Relaxed structures from a DFT study of Sc on Al's site paired with one Al vacancy in Al3Sc (Pm-3m)

They can include metastable forms and reference structures, such as a clean host or a free molecule. Learned potentials proposed many of the starting structures, and made any amorphous part.

A periodic cell (Al79Sc28), relaxed in r2SCAN:
107
Lattice="12.2599 0 0 0 12.2599 0 0 0 12.2599" pbc="T T T"
Al 6.128 2.044 0
Al 6.128 6.133 0.001
Sc 4.088 8.174 0.002
Sc 8.169 8.174 0.002
Sc 12.258 8.175 0.003
Al 6.128 10.216 0.001
Al 6.128 0.005 2.047
Al 2.042 4.106 2.045
Al 6.128 4.083 2.047
Al 10.214 4.107 2.044
Al 4.083 6.128 2.046
Al 8.173 6.128 2.046
Al 12.258 6.126 2.038
Al 2.049 8.175 2.045
Al 6.128 8.174 2.046
Al 10.208 8.175 2.045
Al 4.084 10.221 2.046
Al 8.173 10.221 2.046
Al 12.259 10.223 2.038
Al 2.042 12.243 2.045
Al 10.215 12.241 2.045
Al 4.045 2.045 2.051
Al 8.211 2.044 2.051
Sc 12.257 2.045 2.059
Sc 4.094 0 4.094
Sc 8.163 0 4.094
Al 2.008 2.045 4.141
Al 6.128 2.045 4.089
Al 10.249 2.045 4.143
Sc 4.094 4.089 4.094
Sc 8.162 4.089 4.094
Sc 12.258 4.134 4.139
Al 2.05 6.136 4.088
Al 6.128 6.128 4.093
Al 10.206 6.136 4.089
Sc 4.09 8.174 4.088
Sc 8.167 8.174 4.088
Sc 12.258 8.174 4.09
Al 2.05 10.213 4.089
Al 6.128 10.221 4.093
Al 10.206 10.213 4.089
Sc 12.258 12.215 4.139
Al 2.046 0.009 6.145
Al 6.128 0.002 6.133
Al 10.211 0.009 6.145
Al 4.101 2.044 6.13
Al 8.156 2.045 6.13
Al 2.046 4.079 6.145
Al 6.128 4.087 6.133
Al 10.211 4.08 6.145
Al 4.075 6.126 6.133
Al 8.181 6.126 6.133
Al 12.258 6.118 6.146
Al 2.046 8.174 6.132
Al 6.128 8.174 6.13
Al 10.211 8.174 6.132
Al 4.075 10.223 6.133
Al 8.181 10.223 6.133
Al 12.258 10.23 6.146
Al 2.03 2.044 8.132
Al 10.226 2.045 8.132
Sc 4.092 0.002 8.175
Sc 8.165 0.002 8.175
Al 6.128 2.044 8.174
Sc 4.092 4.087 8.175
Sc 8.165 4.087 8.175
Sc 12.259 4.091 8.177
Al 2.045 6.13 8.172
Al 6.128 6.128 8.168
Al 10.212 6.13 8.172
Sc 4.088 8.174 8.171
Sc 8.169 8.174 8.171
Sc 12.258 8.174 8.168
Al 2.045 10.219 8.172
Al 6.128 10.221 8.168
Al 10.212 10.219 8.172
Sc 12.258 12.258 8.177
Al 2.053 0.001 10.2
Al 6.128 0 10.21
Al 10.204 0.001 10.2
Al 4.071 2.044 10.209
Al 8.186 2.044 10.208
Al 12.258 2.044 10.182
Al 2.053 4.087 10.201
Al 6.128 4.088 10.21
Al 10.204 4.088 10.2
Al 4.089 6.131 10.213
Al 8.168 6.131 10.213
Al 12.258 6.148 10.201
Al 2.043 8.175 10.214
Al 6.128 8.174 10.216
Al 10.213 8.175 10.214
Al 4.089 10.217 10.213
Al 8.168 10.217 10.213
Al 12.258 10.201 10.201
Al 2.041 2.045 12.24
Al 10.216 2.045 12.239
Sc 12.258 4.137 12.194
Sc 12.258 12.212 12.193
Sc 4.098 4.093 12.253
Sc 8.158 4.093 12.253
Al 2.053 6.138 12.257
Al 10.204 6.138 12.257
Al 2.053 10.211 12.257
Al 10.204 10.21 12.257
Sc 4.098 12.256 12.253
Sc 8.159 12.256 12.253

A periodic cell (Al79Sc28), relaxed in r2SCAN:
107
Lattice="12.2599 0 0 0 12.2599 0 0 0 12.2599" pbc="T T T"
Al 6.129 2.043 0.001
Sc -0.001 8.162 0.004
Al 6.129 0.001 2.043
Al 4.067 2.046 2.046
Al 8.192 2.046 2.046
Al 6.129 4.091 2.046
Al 4.074 6.13 2.048
Al 8.184 6.131 2.048
Al 2.051 8.174 2.043
Al 6.129 8.171 2.046
Al 10.207 8.174 2.043
Al 0 10.23 2.039
Al 4.084 10.215 2.043
Al 8.175 10.215 2.043
Al 2.042 12.248 2.046
Al 10.217 12.247 2.046
Sc 12.258 2.059 2.058
Al 2.047 4.108 2.05
Al 10.212 4.109 2.05
Al 0 6.127 2.066
Al 6.129 2.046 4.091
Al 2.047 2.05 4.108
Al 10.212 2.05 4.109
Sc 4.107 4.094 4.094
Sc 8.152 4.094 4.094
Al 2.056 6.142 4.106
Al 6.129 6.134 4.088
Al 10.203 6.143 4.106
Sc -0.001 8.172 4.069
Sc 4.093 8.174 4.089
Sc 8.166 8.174 4.089
Al 2.052 10.203 4.09
Al 6.129 10.21 4.09
Al 10.207 10.203 4.09
Sc 4.1 12.254 4.092
Sc 8.159 12.254 4.092
Sc -0.001 4.162 4.162
Sc -0.001 12.201 4.157
Al 4.074 2.048 6.13
Al 8.184 2.048 6.131
Al 0 2.066 6.126
Al 2.056 4.106 6.142
Al 6.129 4.087 6.134
Al 10.203 4.106 6.143
Al 4.112 6.132 6.132
Al 8.147 6.132 6.132
Al 2.026 8.138 6.128
Al 10.233 8.138 6.128
Al 6.129 8.174 6.132
Al -0.001 10.161 6.142
Al 4.074 10.206 6.134
Al 8.185 10.205 6.134
Al 2.058 12.256 6.14
Al 6.129 12.255 6.133
Al 10.201 12.256 6.14
Al 2.026 6.128 8.138
Al 10.233 6.128 8.138
Sc -0.001 0.004 8.162
Al 2.051 2.043 8.174
Al 6.129 2.046 8.171
Al 10.207 2.043 8.174
Sc 0 4.069 8.172
Sc 4.092 4.089 8.174
Sc 8.166 4.089 8.174
Al 6.129 6.132 8.173
Sc -0.001 8.179 8.179
Sc 4.081 8.169 8.169
Sc 8.178 8.169 8.169
Al 2.042 10.21 8.172
Al 6.129 10.21 8.167
Al 10.217 10.21 8.172
Sc 4.092 12.257 8.173
Sc 8.167 12.257 8.173
Al -0.001 2.039 10.23
Al 4.084 2.043 10.215
Al 8.175 2.043 10.215
Al 2.052 4.09 10.203
Al 6.129 4.091 10.21
Al 10.207 4.09 10.203
Al 0 6.142 10.161
Al 4.074 6.134 10.206
Al 8.185 6.134 10.205
Al 2.042 8.172 10.21
Al 6.129 8.167 10.21
Al 10.217 8.172 10.21
Al -0.001 10.204 10.204
Al 4.088 10.211 10.211
Al 8.171 10.211 10.211
Al 2.052 12.256 10.207
Al 6.129 12.258 10.212
Al 10.207 12.256 10.207
Al 2.042 2.046 12.248
Al 10.217 2.046 12.247
Sc -0.001 4.157 12.201
Sc -0.001 12.204 12.204
Sc 4.1 4.092 12.254
Sc 8.159 4.092 12.254
Al 2.058 6.14 12.256
Al 6.129 6.133 12.255
Al 10.201 6.14 12.256
Sc 4.092 8.173 12.257
Sc 8.167 8.173 12.257
Al 2.052 10.207 12.256
Al 6.129 10.212 12.258
Al 10.207 10.207 12.256
Sc 4.095 12.255 12.255
Sc 8.164 12.255 12.255

A periodic cell (Al79Sc28), relaxed in r2SCAN:
107
Lattice="12.2599 0 0 0 12.2599 0 0 0 12.2599" pbc="T T T"
Sc 8.161 0.002 0
Al 6.104 2.044 0.024
Al 10.229 2.044 0
Sc 8.161 4.086 0
Al 6.128 6.129 -0.001
Al 10.202 6.133 0.002
Sc 4.092 8.174 0.005
Sc 8.168 8.174 0
Sc 12.254 8.174 0.003
Al 6.128 10.219 -0.001
Al 10.202 10.214 0.002
Al 6.104 0.025 2.042
Al 10.229 0.002 2.042
Sc 0.103 2.043 2.042
Al 8.199 2.044 2.042
Al 2.061 4.131 2.042
Al 6.104 4.062 2.042
Al 10.229 4.085 2.042
Al 0.009 6.12 2.042
Al 4.085 6.101 2.042
Al 8.16 6.119 2.042
Al 2.048 8.174 2.042
Al 6.131 8.174 2.042
Al 10.207 8.174 2.042
Al 0.009 10.227 2.042
Al 4.085 10.246 2.042
Al 8.16 10.228 2.042
Al 2.061 12.217 2.042
Sc 8.16 0.002 4.084
Al 2.061 2.043 4.129
Al 6.104 2.044 4.06
Al 10.229 2.044 4.083
Sc 0 4.147 4.146
Sc 4.093 4.107 4.106
Sc 8.161 4.086 4.084
Al 2.055 6.144 4.091
Al 6.128 6.129 4.085
Al 10.202 6.133 4.082
Sc 4.092 8.174 4.079
Sc 8.168 8.174 4.084
Sc 12.254 8.174 4.081
Al 2.055 10.204 4.091
Al 6.128 10.219 4.085
Al 10.202 10.214 4.082
Sc 0 12.2 4.146
Sc 4.093 12.24 4.106
Al 6.128 0.001 6.127
Al 10.202 0.004 6.131
Al 0.009 2.044 6.118
Al 4.085 2.044 6.099
Al 8.16 2.044 6.117
Al 2.055 4.093 6.142
Al 6.128 4.087 6.127
Al 10.202 4.083 6.131
Al 4.091 6.137 6.135
Al 8.166 6.128 6.126
Al 12.257 6.144 6.143
Al 2.045 8.174 6.131
Al 6.129 8.174 6.129
Al 10.21 8.174 6.129
Al 4.091 10.21 6.135
Al 8.166 10.219 6.126
Al 12.257 10.203 6.142
Al 2.055 12.254 6.142
Sc 4.092 0.007 8.172
Sc 8.168 0.002 8.172
Sc 12.254 0.004 8.172
Al 2.048 2.044 8.172
Al 6.131 2.044 8.172
Al 10.207 2.044 8.172
Sc 4.092 4.08 8.172
Sc 8.168 4.086 8.172
Sc 12.254 4.083 8.172
Al 2.045 6.133 8.172
Al 6.129 6.131 8.172
Al 10.21 6.131 8.172
Sc 4.089 8.174 8.172
Sc 8.169 8.174 8.172
Sc 12.256 8.174 8.172
Al 2.045 10.214 8.172
Al 6.129 10.216 8.172
Al 10.21 10.216 8.172
Al 6.128 0.001 10.217
Al 10.202 0.004 10.212
Al 0.009 2.044 10.226
Al 4.085 2.044 10.245
Al 8.16 2.044 10.226
Al 2.055 4.093 10.202
Al 6.128 4.087 10.217
Al 10.202 4.083 10.212
Al 4.091 6.137 10.208
Al 8.166 6.128 10.217
Al 12.257 6.144 10.201
Al 2.045 8.174 10.213
Al 6.129 8.174 10.214
Al 10.21 8.174 10.215
Al 4.091 10.21 10.208
Al 8.166 10.219 10.217
Al 12.257 10.203 10.201
Al 2.055 12.254 10.202
Al 2.061 2.044 12.215
Sc 0 4.148 12.198
Sc 4.093 4.107 12.238
Sc 0 12.2 12.198
Sc 4.093 12.24 12.238
Al 2.055 6.143 12.253
Al 2.055 10.204 12.253

A periodic cell (Al79Sc28), relaxed in r2SCAN:
107
Lattice="12.2599 0 0 0 12.2599 0 0 0 12.2599" pbc="T T T"
Al 6.13 2.044 -0.001
Sc 12.258 8.175 0.004
Al 6.127 0.001 2.046
Sc 0.005 2.045 2.047
Al 8.174 2.045 2.05
Al 2.045 4.105 2.044
Al 6.127 4.088 2.046
Al 10.212 4.102 2.047
Al 0.002 6.121 2.045
Al 4.085 6.134 2.039
Al 8.17 6.128 2.045
Al 2.052 8.175 2.044
Al 6.128 8.175 2.044
Al 10.207 8.175 2.044
Al 0.002 10.228 2.045
Al 4.085 10.215 2.04
Al 8.17 10.221 2.045
Al 2.045 12.244 2.044
Al 10.212 12.247 2.047
Al 4.07 2.045 2.074
Al 2.064 2.045 4.128
Al 6.111 2.045 4.111
Al 10.215 2.045 4.105
Sc 0.004 4.141 4.145
Sc 4.096 4.098 4.082
Sc 8.158 4.091 4.094
Al 2.057 6.138 4.089
Al 6.127 6.131 4.089
Al 10.204 6.135 4.093
Sc 4.089 8.175 4.096
Sc 8.17 8.174 4.088
Sc 12.257 8.175 4.081
Al 2.057 10.211 4.089
Al 6.127 10.218 4.088
Al 10.204 10.214 4.093
Sc 0.004 12.208 4.145
Sc 4.096 12.251 4.082
Sc 8.158 12.258 4.094
Al 2.078 0.034 6.139
Al 6.108 0.027 6.132
Al 10.204 0.001 6.138
Al 8.193 2.045 6.128
Al 12.242 2.045 6.121
Al 2.078 4.055 6.139
Al 6.108 4.061 6.132
Al 10.204 4.088 6.137
Al 0.014 6.138 6.144
Al 4.09 6.101 6.132
Al 8.152 6.125 6.131
Al 2.043 8.174 6.129
Al 6.129 8.174 6.13
Al 10.213 8.175 6.131
Al 0.013 10.211 6.144
Al 4.09 10.248 6.132
Al 8.152 10.224 6.131
Al 2.074 2.045 8.144
Al 6.105 2.044 8.142
Sc 0.002 0.01 8.169
Sc 8.166 0.003 8.169
Al 10.209 2.045 8.169
Sc 0.002 4.079 8.169
Sc 4.091 4.1 8.185
Sc 8.166 4.086 8.169
Al 2.047 6.128 8.172
Al 6.127 6.13 8.171
Al 10.213 6.127 8.167
Sc 4.086 8.174 8.163
Sc 8.172 8.174 8.17
Sc 12.257 8.175 8.171
Al 2.047 10.22 8.172
Al 6.127 10.219 8.171
Al 10.213 10.222 8.167
Sc 4.091 12.249 8.185
Al 2.057 0.001 10.204
Al 6.128 0 10.21
Al 10.204 0.003 10.201
Al 0.018 2.045 10.215
Al 4.086 2.044 10.185
Al 8.156 2.045 10.207
Al 2.057 4.088 10.204
Al 6.128 4.089 10.21
Al 10.204 4.086 10.2
Al 0 6.143 10.198
Al 4.09 6.137 10.216
Al 8.166 6.131 10.21
Al 2.046 8.174 10.214
Al 6.128 8.175 10.213
Al 10.212 8.175 10.213
Al 0 10.206 10.198
Al 4.091 10.212 10.216
Al 8.166 10.218 10.21
Al 2.044 2.045 12.241
Al 10.216 2.045 12.241
Sc 12.257 4.145 12.201
Sc 12.257 12.204 12.201
Sc 4.099 0.003 12.253
Sc 4.099 4.086 12.253
Sc 8.162 4.093 12.253
Al 2.054 6.14 12.256
Al 6.129 6.133 12.257
Al 10.204 6.14 12.257
Sc 4.091 8.175 12.257
Sc 8.168 8.175 12.259
Al 2.055 10.209 12.256
Al 6.129 10.216 12.258
Al 10.203 10.209 12.257
Sc 8.162 12.256 12.253

A periodic cell (Al79Sc28), relaxed in r2SCAN:
107
Lattice="12.2599 0 0 0 12.2599 0 0 0 12.2599" pbc="T T T"
Sc 8.157 0 0.009
Al 6.111 2.041 0.006
Al 10.259 2.025 0.038
Sc 8.175 4.076 0.007
Al 2.048 6.148 -0.001
Al 6.128 6.132 0.005
Al 10.22 6.126 0.01
Sc 8.168 8.169 0.005
Sc 12.257 8.192 0.009
Al 2.041 10.227 0.002
Al 6.118 10.222 0.004
Al 10.199 10.209 0
Al 6.074 0.007 2.043
Al 10.271 0 2.043
Sc 0.381 1.809 2.043
Al 3.958 2.034 2.043
Al 8.175 2.038 2.043
Al 10.271 4.019 2.043
Al 6.119 4.073 2.043
Al 2.045 4.175 2.043
Al 4.089 6.142 2.043
Al 8.185 6.118 2.043
Al 12.256 6.139 2.043
Al 2.045 8.171 2.043
Al 6.119 8.192 2.043
Al 10.215 8.2 2.043
Al 4.05 10.234 2.043
Al 8.17 10.219 2.043
Al 0.058 10.321 2.043
Al 10.259 2.025 4.047
Sc 4.061 0.004 4.091
Sc 8.157 0 4.077
Al 6.111 2.041 4.08
Sc 0.019 4.113 4.116
Sc 4.093 4.104 4.093
Sc 8.175 4.076 4.079
Al 2.048 6.148 4.086
Al 6.128 6.132 4.08
Al 10.22 6.126 4.075
Sc 4.085 8.179 4.087
Sc 8.168 8.169 4.08
Sc 12.257 8.192 4.076
Al 2.041 10.227 4.084
Al 6.118 10.222 4.081
Al 10.199 10.209 4.085
Al 2.068 2.049 4.247
Sc 12.229 12.2 4.229
Al 6.121 0.002 6.126
Al 4.096 2.044 6.142
Al 8.171 2.043 6.12
Al 2.054 4.098 6.148
Al 6.132 4.087 6.124
Al 10.214 4.082 6.123
Al 4.088 6.137 6.125
Al 8.173 6.125 6.124
Al 12.258 6.141 6.127
Al 2.041 8.188 6.123
Al 6.127 8.176 6.125
Al 10.208 8.169 6.126
Al 4.086 10.217 6.13
Al 8.161 10.213 6.125
Al 10.184 12.257 6.148
Al 12.244 2.052 6.151
Al 12.239 10.191 6.159
Al 2.053 12.24 6.152
Sc 8.156 -0.001 8.173
Al 2.052 2.05 8.173
Al 6.135 2.047 8.173
Al 10.2 2.047 8.173
Sc 4.095 4.098 8.173
Sc 8.17 4.087 8.173
Sc 12.253 4.098 8.173
Al 2.045 6.138 8.173
Al 6.132 6.131 8.173
Al 10.209 6.128 8.173
Sc 4.089 8.17 8.173
Sc 8.164 8.168 8.173
Sc 12.251 8.16 8.173
Al 2.044 10.207 8.173
Al 6.125 10.212 8.173
Al 10.199 10.205 8.173
Sc 4.094 12.254 8.173
Sc 12.251 12.258 8.173
Al 6.121 0.002 10.219
Al 4.096 2.044 10.203
Al 8.171 2.043 10.225
Al 12.244 2.052 10.195
Al 2.054 4.098 10.197
Al 6.132 4.087 10.221
Al 10.214 4.082 10.222
Al 4.088 6.137 10.22
Al 8.173 6.125 10.222
Al 12.258 6.141 10.218
Al 2.041 8.188 10.222
Al 6.127 8.176 10.221
Al 10.208 8.169 10.22
Al 4.086 10.217 10.215
Al 8.161 10.213 10.22
Al 12.239 10.191 10.186
Al 2.053 12.24 10.193
Al 10.184 12.257 10.197
Al 2.068 2.049 12.098
Sc 12.229 12.2 12.117
Sc 0.019 4.113 12.229
Sc 4.061 0.004 12.254
Sc 4.093 4.104 12.252
Sc 4.085 8.179 12.258

A periodic cell (Al79Sc28), relaxed in r2SCAN:
107
Lattice="12.2599 0 0 0 12.2599 0 0 0 12.2599" pbc="T T T"
Sc 0 8.174 0.004
Al 6.132 0 2.04
Al 4.067 2.044 2.043
Al 8.192 2.045 2.045
Al 2.045 4.091 2.05
Al 6.126 4.087 2.043
Al 10.214 4.103 2.046
Al 0.004 6.125 2.046
Al 4.082 6.131 2.045
Al 8.172 6.131 2.044
Al 2.053 8.19 2.05
Al 6.127 8.175 2.043
Al 10.209 8.177 2.045
Al 0.002 10.229 2.046
Al 4.089 10.215 2.043
Al 8.173 10.218 2.044
Al 10.217 12.241 2.049
Sc 12.254 2.034 2.051
Al 2.05 12.236 2.074
Al 2.051 2.041 4.124
Al 6.126 2.042 4.087
Al 10.214 2.044 4.109
Sc -0.001 4.147 4.144
Sc 4.097 4.094 4.093
Sc 8.156 4.096 4.093
Al 2.054 6.141 4.088
Al 6.124 6.134 4.09
Al 10.206 6.141 4.093
Sc 0 8.174 4.082
Sc 4.09 8.172 4.088
Sc 8.167 8.173 4.088
Al 2.06 10.219 4.107
Al 6.125 10.215 4.088
Al 10.208 10.211 4.091
Sc 0.002 12.203 4.148
Sc 4.11 12.256 4.078
Sc 8.157 12.255 4.102
Al 6.094 0 6.13
Al 0.011 2.035 6.125
Al 4.051 2.022 6.123
Al 8.171 2.047 6.128
Al 2.052 4.109 6.138
Al 6.119 4.074 6.132
Al 10.207 4.077 6.139
Al 4.087 6.133 6.132
Al 8.165 6.134 6.131
Al 12.258 6.145 6.144
Al 2.044 8.155 6.129
Al 6.12 8.19 6.131
Al 10.218 8.188 6.132
Al 0.016 10.213 6.146
Al 4.056 10.237 6.127
Al 8.168 10.214 6.133
Al 10.232 12.258 6.14
Al 2.049 2.025 8.139
Al 2.042 10.239 8.137
Sc 4.099 -0.001 8.178
Sc 8.165 0 8.164
Sc 12.245 0.007 8.176
Al 6.124 2.042 8.172
Al 10.205 2.045 8.174
Sc -0.001 4.083 8.172
Sc 4.085 4.085 8.168
Sc 8.164 4.091 8.173
Al 2.044 6.132 8.171
Al 6.121 6.132 8.168
Al 10.215 6.132 8.168
Sc -0.001 8.173 8.171
Sc 4.082 8.177 8.167
Sc 8.168 8.172 8.172
Al 6.124 10.218 8.172
Al 10.213 10.217 8.172
Al 2.053 -0.001 10.169
Al -0.001 2.043 10.22
Al 4.083 2.041 10.21
Al 8.17 2.044 10.215
Al 2.053 4.073 10.199
Al 6.125 4.087 10.209
Al 10.204 4.089 10.204
Al 0.001 6.145 10.197
Al 4.085 6.133 10.207
Al 8.167 6.134 10.212
Al 2.045 8.19 10.205
Al 6.125 8.177 10.211
Al 10.213 8.176 10.212
Al -0.001 10.206 10.196
Al 4.088 10.218 10.208
Al 8.167 10.216 10.212
Al 6.131 12.258 10.216
Al 10.2 12.258 10.21
Al 2.045 2.049 12.244
Al 10.216 2.044 12.243
Sc -0.001 4.147 12.204
Sc 0.01 12.202 12.2
Al 6.128 2.043 12.257
Sc 4.098 4.096 12.252
Sc 8.159 4.094 12.253
Al 2.054 6.141 12.255
Al 6.128 6.135 12.256
Al 10.205 6.141 12.257
Sc 4.09 8.172 12.255
Sc 8.168 8.174 12.258
Al 2.057 10.205 12.256
Al 6.128 10.215 12.256
Al 10.206 10.209 12.257
Sc 4.09 12.255 12.251
Sc 8.162 12.254 12.255
